Relaxed structures: Fd-3m Ge(110) on F-43m InP(110)

1 cell of Ge(110) on 1 of InP(110), with [1-10] along [1-10]; the film is strained by +4.0% and +4.0% in the plane and −1.9% along its normal. The learned potential PET-MAD placed the film on the substrate, for up to three pairs of terminations. DFT then relaxed up to 6 Å on each side of the interface, with the rest of the substrate held and the rest of the film rigid, and the same atoms of each slab alone.

The interface (Ge22H2In11P11), relaxed in r2SCAN+rVV10:
46
Lattice="4.162 0 0 0 5.886 0 0 0 57.6" pbc="T T F"
P 2.079 4.235 6.844
In 4.16 5.468 7.505
In 2.084 2.93 9.064
P 0.002 1.466 9.164
P 2.082 4.383 11.198
In 0.002 5.865 11.258
P 0 1.472 13.304
In 2.081 2.943 13.304
In 0 0 15.385
P 2.081 4.415 15.385
P 0 1.472 17.466
In 2.081 2.943 17.466
In 0 0 19.547
P 2.081 4.415 19.547
P 0 1.472 21.628
In 2.081 2.943 21.628
P 2.077 4.407 23.722
In 4.158 5.873 23.692
P 4.155 1.461 25.759
In 2.074 2.93 25.809
In 4.152 0.08 27.9
P 2.071 4.439 27.898
Ge 4.149 1.788 29.895
Ge 2.068 3.197 29.91
Ge 2.067 4.778 31.835
Ge 4.148 0.328 31.873
Ge 4.147 1.821 33.839
Ge 2.066 3.265 33.813
Ge 4.147 0.314 35.801
Ge 2.066 4.768 35.8
Ge 4.147 1.825 37.763
Ge 2.066 3.257 37.763
Ge 4.147 0.314 39.725
Ge 2.066 4.768 39.725
Ge 4.147 1.825 41.688
Ge 2.066 3.257 41.688
Ge 4.147 0.314 43.65
Ge 2.066 4.768 43.65
Ge 4.149 1.821 45.617
Ge 2.07 3.262 45.618
Ge 4.152 0.307 47.581
Ge 2.072 4.776 47.582
Ge 4.152 1.866 49.475
Ge 2.071 3.219 49.476
H 4.156 1.045 50.779
H 2.071 4.035 50.785

The strained slab of Fd-3m Ge(110) alone (Ge22H2), relaxed in r2SCAN+rVV10:
24
Lattice="4.162 0 0 0 5.886 0 0 0 34.56" pbc="T T F"
Ge 4.135 1.731 6.774
Ge 2.055 2.903 7.509
Ge 4.137 0.376 8.886
Ge 2.056 4.869 8.9
Ge 4.137 1.827 10.876
Ge 2.056 3.261 10.86
Ge 4.139 0.326 12.845
Ge 2.058 4.779 12.845
Ge 4.139 1.836 14.808
Ge 2.058 3.268 14.808
Ge 4.139 0.326 16.77
Ge 2.058 4.779 16.77
Ge 4.139 1.836 18.733
Ge 2.058 3.268 18.733
Ge 4.139 0.326 20.695
Ge 2.058 4.779 20.695
Ge 4.141 1.832 22.662
Ge 2.062 3.273 22.663
Ge 4.145 0.319 24.626
Ge 2.064 4.787 24.627
Ge 4.144 1.878 26.52
Ge 2.063 3.231 26.521
H 4.148 1.056 27.824
H 2.063 4.047 27.83
